Relaxed structures from a DFT study of an N dangling bond (backed by two Si) near the interface of Si3N4 on Si(001)

They can include metastable forms and reference structures, such as a clean host or a free molecule. Learned potentials proposed many of the starting structures, and made any amorphous part.

A reaction's end (H19N72Si163, net moment 1 μB), relaxed in r2SCAN:
254
Lattice="11.5491 0 0 0 11.5491 0 0.5542 0.4135 28.1478" pbc="T T T"
N 6.862 3.522 0.033
Si 6.556 8.945 0.014
N 11.412 5.003 0.115
N 6.558 10.635 0.117
H 0.086 5.983 0.246
N 4.033 3.913 0.483
N 4.155 0.213 0.567
Si 9.71 0.444 0.785
Si 9.925 4.538 0.981
Si 9.711 8.467 0.955
Si 2.475 3.436 1.147
Si 5.641 3.788 1.215
Si 2.549 11.507 1.226
Si 2.814 7.713 1.326
Si 5.645 11.405 1.398
Si 5.212 7.831 1.535
Si 9.963 2.352 2.224
Si 2.124 5.652 2.348
Si 9.767 6.383 2.375
Si 5.882 5.804 2.504
Si 9.63 10.192 2.487
Si 5.993 1.906 2.577
Si 2.162 9.625 2.576
Si 2.264 1.787 2.712
Si 5.715 9.67 2.924
Si 8.034 2.152 3.729
Si 0.182 6.047 3.699
Si 0.2 2.135 3.791
Si 7.872 6.044 3.769
Si 0.096 9.877 3.765
Si 3.967 5.765 3.889
Si 7.82 9.845 3.952
Si 4.147 1.922 4.055
Si 3.84 9.733 4.217
Si 0.181 4.102 5.114
Si 7.929 4.074 5.119
Si 0.166 7.919 5.143
Si 0.164 0.215 5.2
Si 7.894 0.264 5.231
Si 7.853 7.881 5.241
Si 4.047 3.921 5.305
Si 3.954 7.694 5.319
Si 4.006 0.115 5.498
Si 9.829 4.053 6.521
Si 9.809 0.174 6.606
Si 2.063 4.026 6.566
Si 6.022 4.026 6.563
Si 2.022 7.848 6.611
Si 5.933 7.837 6.601
Si 9.809 7.858 6.553
Si 2.013 0.2 6.691
Si 6.014 0.182 6.688
Si 9.815 2.145 7.924
Si 9.815 5.948 7.938
Si 2.041 2.15 7.991
Si 5.98 2.142 7.984
Si 2.058 5.932 7.958
Si 5.971 5.928 7.96
Si 2.071 9.767 7.977
Si 5.976 9.753 7.978
Si 9.809 9.766 7.956
Si 7.912 2.148 9.321
Si 4.012 2.155 9.297
Si 7.893 5.95 9.313
Si 11.714 5.937 9.337
Si 4.013 5.96 9.283
Si 7.888 9.738 9.344
Si 4.023 9.773 9.306
Si 11.69 2.148 9.357
Si 11.719 9.744 9.355
Si 4.024 0.184 10.595
Si 7.895 0.181 10.608
Si 11.727 0.171 10.636
Si 4.005 4.074 10.676
Si 7.886 4.066 10.715
Si 11.72 4.065 10.741
Si 4.022 7.847 10.698
Si 7.879 7.82 10.742
Si 11.736 7.822 10.751
Si 5.953 0.221 11.927
Si 2.119 0.199 11.966
Si 5.921 4.094 12.039
Si 9.803 11.672 11.972
Si 2.118 4.088 12.089
Si 9.803 4.083 12.095
Si 2.131 7.832 12.124
Si 5.924 7.828 12.1
Si 9.805 7.789 12.112
Si 2.155 2.112 13.339
Si 5.887 2.133 13.302
Si 9.818 2.066 13.262
Si 2.099 9.85 13.345
Si 5.991 9.865 13.28
Si 9.805 9.762 13.362
Si 2.149 5.934 13.599
Si 5.892 5.917 13.561
Si 9.808 5.929 13.6
Si 7.859 2.036 14.519
Si 11.746 2.036 14.588
Si 4.077 10 14.604
Si 7.867 9.73 14.692
Si 11.725 9.783 14.715
Si 4.03 2.208 14.781
Si 7.815 5.867 14.933
Si 11.776 5.936 14.988
Si 4.036 5.919 15.114
Si 7.88 11.731 15.901
Si 4.151 8.188 16.009
Si 11.667 11.738 16.009
Si 4.043 0.298 16.108
Si 7.88 3.756 16.066
Si 11.732 3.804 16.092
Si 7.779 7.875 16.187
Si 11.85 7.99 16.245
Si 4.008 3.817 16.57
H 9.628 9.799 17.094
Si 9.71 0.697 17.265
Si 9.809 3.172 17.277
Si 9.761 8.318 17.322
Si 2.375 8.679 17.406
Si 6.064 11.739 17.384
Si 2.029 11.798 17.402
Si 5.919 8.558 17.542
Si 6.188 3.242 17.636
Si 1.824 3.324 17.731
N 6.098 10.189 18.157
N 2.159 10.258 18.248
N 6.294 1.582 18.435
N 1.656 1.654 18.467
N 2.749 7.421 18.545
N 9.816 4.011 18.861
N 6.661 4.349 18.92
N 1.349 4.533 18.932
H 11.57 7.191 18.902
N 5.62 7.616 18.953
H 6.494 10.155 19.104
N 4.025 5.144 19.416
N 11.188 9.901 19.371
Si 9.977 11.16 19.365
Si 4.175 6.883 19.453
Si 1.341 7.339 19.544
Si 9.861 8.732 19.628
Si 8.228 4.095 19.66
Si 11.342 4.26 19.758
H 6.092 7.997 19.786
Si 1.279 10.16 19.785
Si 0.809 1.382 20.045
N 8.837 10.106 20.096
N 10.701 0.89 20.179
Si 6.413 1.723 20.209
Si 5.383 4.343 20.16
Si 2.484 4.912 20.261
H 10.068 1.659 20.371
N 7.831 2.641 20.596
N 1.641 8.739 20.552
N 5.094 2.745 20.665
N 0.525 2.938 20.654
N 1.722 6.333 20.818
N 1.61 11.548 20.796
H 3.97 10.135 20.91
N 9.324 7.777 20.974
N 8.4 5.059 21.079
N 4.129 7.161 21.219
N 10.95 5.069 21.267
N 5.976 0.615 21.484
Si 2.559 7.714 21.545
Si 8.286 9.282 21.55
N 6.641 9.366 21.5
H 6.501 5.828 21.594
N 5.79 5.11 21.652
Si 9.593 6.172 21.668
N 3.095 4.388 21.815
N 3.996 10.41 21.891
Si 11.25 3.49 22.037
Si 8.309 3.597 21.982
Si 4.88 1.826 22.129
Si 4.3 5.704 22.227
Si 5.747 10.563 22.191
Si 2.675 11.481 22.223
N 3.169 1.592 22.352
N 9.789 2.767 22.366
H 11.592 8.737 22.473
H 6.279 7.742 22.643
Si 2.504 3.117 22.829
H 11.026 11.543 22.793
N 11.306 7.959 23.055
N 2.4 8.074 23.127
N 0.82 3.048 23.214
H 6.459 7.233 23.162
N 8.961 9.531 23.22
N 9.273 6.416 23.414
N 8.006 3.803 23.701
N 8.219 0.935 23.846
N 5.436 2.043 23.803
Si 9.803 8.088 23.808
N 2.095 10.844 23.802
N 10.884 11.517 23.802
Si 9.108 2.399 23.887
N 4.231 5.928 23.94
Si 1.097 7.428 23.948
N 6.038 10.819 23.969
N 1.36 5.786 24.109
H 4.432 7.926 24.226
Si 9.214 11.06 24.155
Si 2.667 9.252 24.311
Si 6.576 0.867 24.411
N 3.072 3.522 24.38
H 0.595 5.264 24.521
Si 8.41 5.311 24.483
N 4.288 8.808 24.709
Si 11.986 2.736 24.832
Si 2.828 5.196 24.755
Si 0.79 11.532 24.762
N 7.062 6.233 24.972
N 10.277 2.502 25.064
Si 4.461 2.784 25.06
Si 5.499 5.615 25.05
Si 5.549 9.777 25.245
N 1.404 8.436 25.336
N 1.286 1.475 25.532
N 10.095 8.385 25.549
N 5.225 4.114 25.815
N 8.807 10.826 25.846
N 11.949 4.066 25.911
N 9.134 4.875 26.024
N 11.875 10.712 26.142
N 6.575 1 26.17
N 3.92 1.711 26.306
Si 10.311 3.701 26.252
N 6.989 8.817 26.289
Si 11.652 9.031 26.25
Si 8.818 9.212 26.341
N 2.81 5.326 26.502
Si 6.772 7.052 26.482
N 4.768 10.561 26.522
N 5.192 6.5 26.608
Si 2.304 1.7 26.928
Si 5.04 0.62 26.983
H 4.044 10.017 26.971
Si 7.999 11.928 27.006
Si 4.434 5.043 27.086
Si 1.418 4.556 27.163
H 10.264 3.242 27.642
Si 8.59 5.072 27.682
N 7.797 6.57 27.735
Si 11.996 11.063 27.815
N 9.028 1.313 27.898
N 2.058 3.161 27.944
H 2.977 8.309 28.047
N 11.604 9.241 28.027
N 2.033 11.871 27.995
H 7.74 2.964 28.105
H 8.396 7.3 28.108
N 8.843 9.001 28.061

A reaction's end (H19N72Si163, net moment 1 μB), relaxed in r2SCAN:
254
Lattice="11.5491 0 0 0 11.5491 0 0.5542 0.4135 28.1478" pbc="T T T"
N 6.864 3.523 0.027
Si 6.566 8.946 0.04
N 11.407 5.017 0.094
N 6.561 10.634 0.118
H 0.11 5.983 0.27
N 4.04 3.927 0.469
N 4.161 0.216 0.569
Si 9.718 0.452 0.795
Si 9.929 4.547 0.981
Si 9.721 8.464 0.969
Si 2.482 3.452 1.146
Si 5.645 3.793 1.214
Si 2.553 11.512 1.234
Si 2.817 7.719 1.324
Si 5.65 11.41 1.409
Si 5.213 7.829 1.543
Si 9.97 2.361 2.218
Si 2.128 5.658 2.342
Si 9.772 6.384 2.373
Si 5.888 5.804 2.506
Si 9.634 10.201 2.482
Si 5.995 1.912 2.576
Si 2.167 9.632 2.574
Si 2.269 1.797 2.705
Si 5.72 9.674 2.926
Si 8.039 2.157 3.725
Si 0.187 6.052 3.699
Si 0.203 2.142 3.789
Si 7.876 6.047 3.77
Si 0.102 9.88 3.766
Si 3.969 5.768 3.886
Si 7.828 9.844 3.951
Si 4.148 1.925 4.054
Si 3.844 9.73 4.218
Si 0.184 4.105 5.108
Si 7.931 4.076 5.115
Si 0.169 7.922 5.14
Si 0.167 0.219 5.195
Si 7.896 0.266 5.226
Si 7.855 7.883 5.24
Si 4.049 3.923 5.299
Si 3.952 7.697 5.317
Si 4.007 0.118 5.493
Si 9.83 4.057 6.515
Si 9.811 0.176 6.601
Si 2.064 4.028 6.561
Si 6.022 4.029 6.559
Si 2.023 7.844 6.612
Si 5.933 7.836 6.598
Si 9.811 7.857 6.552
Si 2.015 0.199 6.688
Si 6.014 0.183 6.684
Si 9.813 2.149 7.915
Si 9.815 5.947 7.935
Si 5.979 2.145 7.979
Si 2.04 2.151 7.984
Si 2.056 5.93 7.957
Si 5.97 5.929 7.957
Si 2.069 9.764 7.974
Si 5.974 9.753 7.973
Si 9.808 9.766 7.951
Si 7.911 2.149 9.315
Si 11.688 2.15 9.348
Si 4.01 2.154 9.293
Si 7.889 5.947 9.311
Si 11.713 5.931 9.336
Si 4.01 5.955 9.283
Si 7.886 9.737 9.339
Si 4.021 9.773 9.304
Si 11.718 9.744 9.351
Si 4.019 0.184 10.593
Si 7.893 0.182 10.601
Si 11.718 0.174 10.625
Si 4.001 4.07 10.678
Si 7.883 4.066 10.713
Si 11.718 4.06 10.741
Si 4.017 7.845 10.696
Si 7.874 7.817 10.739
Si 11.729 7.816 10.745
Si 5.952 0.223 11.92
Si 2.106 0.204 11.955
Si 5.917 4.085 12.04
Si 9.801 11.671 11.965
Si 2.114 4.08 12.095
Si 9.8 4.072 12.09
Si 2.122 7.831 12.119
Si 5.92 7.828 12.098
Si 9.799 7.783 12.107
Si 5.886 2.127 13.309
Si 9.811 2.059 13.264
Si 2.078 9.855 13.328
Si 5.979 9.87 13.274
Si 2.15 2.103 13.35
Si 9.799 9.758 13.353
Si 2.144 5.931 13.599
Si 5.884 5.912 13.557
Si 9.806 5.918 13.592
Si 7.857 2.021 14.524
Si 11.732 2.024 14.591
Si 4.05 10.021 14.571
Si 7.865 9.738 14.675
Si 11.712 9.779 14.711
Si 4.03 2.194 14.787
Si 7.814 5.846 14.918
Si 11.767 5.926 14.985
Si 4.03 5.927 15.113
Si 7.855 11.721 15.919
Si 4.127 8.221 15.974
Si 11.65 11.726 16.018
Si 4.019 0.282 16.122
Si 7.875 3.743 16.073
Si 11.726 3.793 16.095
Si 7.774 7.866 16.146
Si 11.847 7.98 16.243
Si 4.003 3.808 16.569
H 9.616 9.788 17.128
Si 9.69 0.682 17.277
Si 9.805 3.156 17.279
Si 9.747 8.299 17.301
Si 2.366 8.682 17.397
Si 6.036 11.705 17.383
Si 2 11.789 17.398
Si 5.913 8.533 17.466
Si 6.18 3.223 17.638
Si 1.818 3.312 17.73
N 6.084 10.137 18.178
N 2.124 10.25 18.259
N 6.288 1.554 18.449
N 1.638 1.643 18.479
N 2.777 7.437 18.55
H 6.395 6.683 18.822
N 5.664 7.387 18.75
N 9.816 3.999 18.869
N 6.661 4.34 18.939
N 1.349 4.529 18.938
H 11.59 7.185 18.903
H 6.828 10.103 18.887
N 4.028 5.105 19.433
Si 4.187 6.837 19.411
N 11.146 9.889 19.43
Si 9.943 11.155 19.388
Si 1.362 7.335 19.543
Si 9.839 8.71 19.605
Si 8.237 4.07 19.667
Si 11.343 4.25 19.756
Si 1.257 10.15 19.791
Si 0.793 1.369 20.046
N 8.767 10.077 20.108
N 10.681 0.869 20.219
Si 6.425 1.692 20.208
Si 5.38 4.306 20.182
Si 2.483 4.896 20.265
H 10.058 1.65 20.397
N 7.835 2.62 20.607
N 1.642 8.735 20.553
N 5.111 2.709 20.688
N 0.516 2.926 20.653
N 1.751 6.333 20.819
N 1.601 11.537 20.806
H 6.163 8.735 20.946
H 4.006 10.247 20.869
N 9.31 7.76 20.98
N 8.404 5.047 21.084
N 4.163 7.173 21.185
N 10.962 5.066 21.268
N 6.001 0.574 21.5
Si 2.586 7.723 21.533
H 6.527 5.792 21.616
Si 8.375 9.223 21.586
N 5.793 5.096 21.663
Si 9.605 6.148 21.682
N 6.64 9.263 21.676
N 3.103 4.378 21.814
N 3.998 10.398 21.88
Si 11.259 3.484 22.04
Si 8.311 3.585 21.99
Si 4.893 1.805 22.149
Si 4.304 5.709 22.218
Si 2.662 11.475 22.228
Si 5.707 10.59 22.279
N 3.18 1.577 22.358
N 9.795 2.769 22.374
H 11.6 8.759 22.488
Si 2.515 3.109 22.833
H 11.033 11.559 22.796
H 6.373 7.612 22.961
N 11.313 7.964 23.048
N 2.418 8.075 23.118
N 0.831 3.037 23.212
N 8.969 9.531 23.224
N 9.295 6.408 23.419
N 8.005 3.798 23.705
N 5.449 2.03 23.811
Si 9.823 8.075 23.829
N 2.106 10.836 23.803
N 10.899 11.512 23.806
N 8.231 0.936 23.851
Si 9.118 2.404 23.897
N 4.229 5.938 23.924
Si 1.111 7.424 23.934
N 6.063 10.813 23.991
N 1.365 5.782 24.092
H 4.446 7.923 24.232
Si 9.235 11.072 24.174
Si 2.675 9.244 24.319
Si 6.596 0.876 24.436
N 3.087 3.522 24.375
H 0.603 5.268 24.524
Si 8.408 5.31 24.485
Si 2.833 5.197 24.748
N 4.305 8.816 24.696
Si 11.996 2.737 24.835
Si 0.805 11.533 24.771
N 7.063 6.265 24.926
Si 5.504 5.631 25.028
N 10.289 2.5 25.067
Si 4.473 2.789 25.067
N 1.41 8.429 25.327
Si 5.568 9.759 25.279
N 1.302 1.477 25.529
N 10.103 8.389 25.552
N 5.241 4.129 25.797
N 8.814 10.826 25.849
N 11.957 4.074 25.9
N 9.131 4.87 26.017
N 11.892 10.709 26.144
N 6.585 1.001 26.181
N 3.932 1.72 26.309
Si 10.32 3.706 26.253
N 6.992 8.826 26.281
Si 11.668 9.031 26.261
Si 8.824 9.215 26.353
N 2.818 5.332 26.489
Si 6.779 7.061 26.462
N 4.763 10.57 26.516
N 5.199 6.512 26.581
Si 2.314 1.708 26.936
Si 5.046 0.625 26.995
H 4.05 10.028 26.985
Si 8.009 11.931 27.025
Si 4.445 5.055 27.076
Si 1.423 4.566 27.16
H 10.283 3.24 27.637
Si 8.594 5.071 27.684
N 7.804 6.573 27.706
Si 12.004 11.07 27.823
N 9.043 1.321 27.893
N 2.064 3.171 27.936
H 2.989 8.318 28.042
N 11.609 9.241 28.028
N 2.044 11.874 27.991
H 7.753 2.968 28.117
H 8.394 7.301 28.096
N 8.848 8.998 28.064

A reaction's end (H19N72Si163, net moment 1 μB), relaxed in r2SCAN:
254
Lattice="11.5491 0 0 0 11.5491 0 0.5542 0.4135 28.1478" pbc="T T T"
N 6.876 3.503 0.031
Si 6.566 8.922 0.012
N 11.421 4.991 0.104
N 6.573 10.612 0.12
H 0.1 5.969 0.243
N 4.047 3.898 0.465
N 4.167 0.194 0.568
Si 9.723 0.426 0.786
Si 9.93 4.528 0.967
Si 9.721 8.446 0.955
Si 2.489 3.421 1.136
Si 5.65 3.769 1.208
Si 2.56 11.49 1.226
Si 2.823 7.694 1.323
Si 5.657 11.384 1.399
Si 5.222 7.81 1.532
Si 9.971 2.338 2.218
Si 2.134 5.633 2.342
Si 9.775 6.364 2.374
Si 5.891 5.783 2.501
Si 9.637 10.171 2.487
Si 6.001 1.887 2.573
Si 2.17 9.606 2.574
Si 2.276 1.774 2.706
Si 5.723 9.647 2.924
Si 8.042 2.133 3.725
Si 0.191 6.024 3.695
Si 0.209 2.117 3.785
Si 7.88 6.022 3.766
Si 0.104 9.855 3.763
Si 3.975 5.743 3.885
Si 7.827 9.823 3.951
Si 4.156 1.902 4.052
Si 3.847 9.71 4.215
Si 0.188 4.08 5.112
Si 7.936 4.052 5.118
Si 0.173 7.896 5.141
Si 0.171 0.195 5.195
Si 7.901 0.243 5.229
Si 7.86 7.858 5.24
Si 4.054 3.899 5.302
Si 3.961 7.671 5.316
Si 4.013 0.093 5.495
Si 9.836 4.029 6.519
Si 9.816 0.152 6.603
Si 2.071 4.003 6.564
Si 6.029 4.003 6.561
Si 2.029 7.824 6.609
Si 5.939 7.813 6.599
Si 9.815 7.834 6.552
Si 2.019 0.177 6.688
Si 6.02 0.158 6.685
Si 9.82 2.121 7.923
Si 9.82 5.923 7.937
Si 2.046 2.125 7.989
Si 5.984 2.117 7.982
Si 2.064 5.908 7.957
Si 5.975 5.904 7.959
Si 2.077 9.743 7.974
Si 5.981 9.729 7.976
Si 9.815 9.742 7.954
Si 4.016 2.128 9.297
Si 7.916 2.122 9.319
Si 4.017 5.933 9.284
Si 7.896 5.923 9.312
Si 11.721 5.912 9.335
Si 4.028 9.747 9.305
Si 7.893 9.711 9.341
Si 11.696 2.122 9.356
Si 11.725 9.718 9.352
Si 4.027 0.156 10.595
Si 7.898 11.703 10.606
Si 11.731 11.693 10.634
Si 4.007 4.046 10.677
Si 7.887 4.038 10.714
Si 11.727 4.039 10.739
Si 4.025 7.821 10.698
Si 7.881 7.793 10.74
Si 11.741 7.796 10.749
Si 5.956 0.192 11.927
Si 5.921 4.064 12.041
Si 9.807 11.643 11.969
Si 2.121 11.718 11.967
Si 2.122 4.058 12.093
Si 9.807 4.056 12.087
Si 2.134 7.803 12.126
Si 5.926 7.8 12.101
Si 9.808 7.76 12.108
Si 9.822 2.04 13.254
Si 2.159 2.079 13.344
Si 5.888 2.102 13.305
Si 2.099 9.82 13.347
Si 5.99 9.836 13.281
Si 9.804 9.732 13.358
Si 2.153 5.905 13.603
Si 5.893 5.888 13.563
Si 9.81 5.899 13.594
Si 7.867 2.014 14.512
Si 11.744 2.001 14.586
Si 4.077 9.971 14.606
Si 7.868 9.701 14.69
Si 11.72 9.747 14.714
Si 4.033 2.169 14.789
Si 7.82 5.838 14.928
Si 11.774 5.9 14.985
Si 4.039 5.888 15.123
Si 7.886 11.708 15.888
Si 4.147 8.163 16.016
Si 11.651 11.702 16.006
Si 4.037 0.259 16.123
Si 7.888 3.73 16.064
Si 11.734 3.768 16.089
Si 7.775 7.843 16.183
Si 11.838 7.95 16.243
Si 4.015 3.776 16.579
H 9.625 9.764 17.104
Si 9.701 0.659 17.278
Si 9.814 3.136 17.277
Si 9.751 8.282 17.327
Si 2.356 8.636 17.403
Si 6.079 11.718 17.372
Si 2.003 11.753 17.399
Si 5.921 8.532 17.542
Si 6.208 3.21 17.641
Si 1.819 3.276 17.732
N 6.143 10.164 18.143
N 2.103 10.208 18.244
N 6.339 1.554 18.431
N 1.62 1.607 18.467
N 2.747 7.38 18.541
N 9.827 3.98 18.858
N 6.677 4.32 18.925
N 1.356 4.489 18.933
H 11.572 7.146 18.897
N 5.618 7.6 18.959
H 6.703 10.134 19.004
H 4.094 11.566 19.295
H 3.93 0.73 19.427
N 4.041 5.107 19.417
Si 4.177 6.851 19.45
N 11.146 9.865 19.415
Si 9.934 11.121 19.396
Si 1.34 7.294 19.541
Si 9.825 8.695 19.638
Si 8.243 4.061 19.662
Si 11.349 4.221 19.759
H 6.079 7.981 19.799
Si 1.246 10.117 19.795
Si 0.782 1.335 20.052
N 8.772 10.058 20.11
N 10.669 0.852 20.201
Si 6.444 1.676 20.213
Si 5.404 4.313 20.168
Si 2.496 4.873 20.253
H 10.044 1.628 20.388
N 1.634 8.696 20.548
N 7.855 2.604 20.597
N 5.132 2.709 20.681
N 0.519 2.895 20.654
N 1.728 6.29 20.816
N 1.585 11.502 20.809
N 9.323 7.738 20.986
H 3.966 10.027 20.955
N 8.412 5.026 21.079
N 4.126 7.13 21.215
N 10.962 5.034 21.266
N 6.002 0.552 21.484
Si 2.554 7.676 21.544
H 6.496 5.842 21.583
N 6.622 9.213 21.634
Si 8.268 9.208 21.59
N 5.804 5.104 21.656
Si 9.606 6.136 21.67
N 3.107 4.346 21.803
N 4.001 10.365 21.915
Si 11.259 3.458 22.04
Si 8.318 3.568 21.982
Si 4.904 1.77 22.13
Si 4.297 5.674 22.214
Si 5.756 10.492 22.219
Si 2.678 11.441 22.222
N 3.186 1.55 22.34
N 9.797 2.744 22.376
H 11.606 8.727 22.488
Si 2.518 3.076 22.822
H 11.039 11.526 22.797
N 11.322 7.939 23.057
N 2.409 8.051 23.125
N 0.833 3.014 23.213
N 8.985 9.506 23.233
N 9.3 6.388 23.412
N 8.005 3.78 23.698
N 8.23 0.91 23.85
N 5.45 2.01 23.8
Si 9.822 8.062 23.815
N 2.102 10.818 23.807
N 10.897 11.501 23.807
Si 9.11 2.378 23.892
N 4.227 5.908 23.92
Si 1.11 7.404 23.951
N 6.047 10.798 23.984
N 1.367 5.759 24.097
H 4.455 7.921 24.198
Si 9.23 11.038 24.158
Si 2.681 9.228 24.31
Si 6.588 0.84 24.416
N 3.088 3.493 24.369
H 0.597 5.237 24.5
Si 8.4 5.301 24.461
Si 2.834 5.167 24.741
N 4.302 8.784 24.711
Si 11.99 2.712 24.833
Si 0.802 11.51 24.766
N 7.051 6.269 24.888
Si 5.504 5.607 25.015
N 10.282 2.482 25.067
Si 4.479 2.763 25.052
N 1.419 8.408 25.34
Si 5.558 9.756 25.254
N 1.296 1.455 25.535
N 10.111 8.359 25.556
N 5.25 4.102 25.789
N 11.951 4.049 25.906
N 8.826 10.809 25.852
N 9.12 4.861 26.005
N 11.891 10.687 26.145
N 6.587 0.978 26.176
Si 10.308 3.695 26.239
N 3.935 1.699 26.307
N 6.998 8.809 26.286
Si 11.668 9.007 26.255
Si 8.833 9.195 26.341
Si 6.777 7.045 26.439
N 2.824 5.298 26.487
N 4.772 10.542 26.527
N 5.205 6.481 26.578
Si 2.317 1.684 26.927
Si 5.05 0.602 26.984
H 4.048 10.001 26.98
Si 8.012 11.908 27.01
Si 4.454 5.024 27.064
Si 1.426 4.539 27.154
H 10.246 3.239 27.629
Si 8.591 5.06 27.667
N 7.794 6.556 27.697
Si 12.01 11.042 27.817
N 9.039 1.296 27.903
N 2.065 3.145 27.94
H 2.987 8.288 28.044
N 11.616 9.219 28.031
N 2.045 11.854 27.994
H 7.761 2.947 28.11
H 8.399 7.286 28.064
N 8.853 8.975 28.06
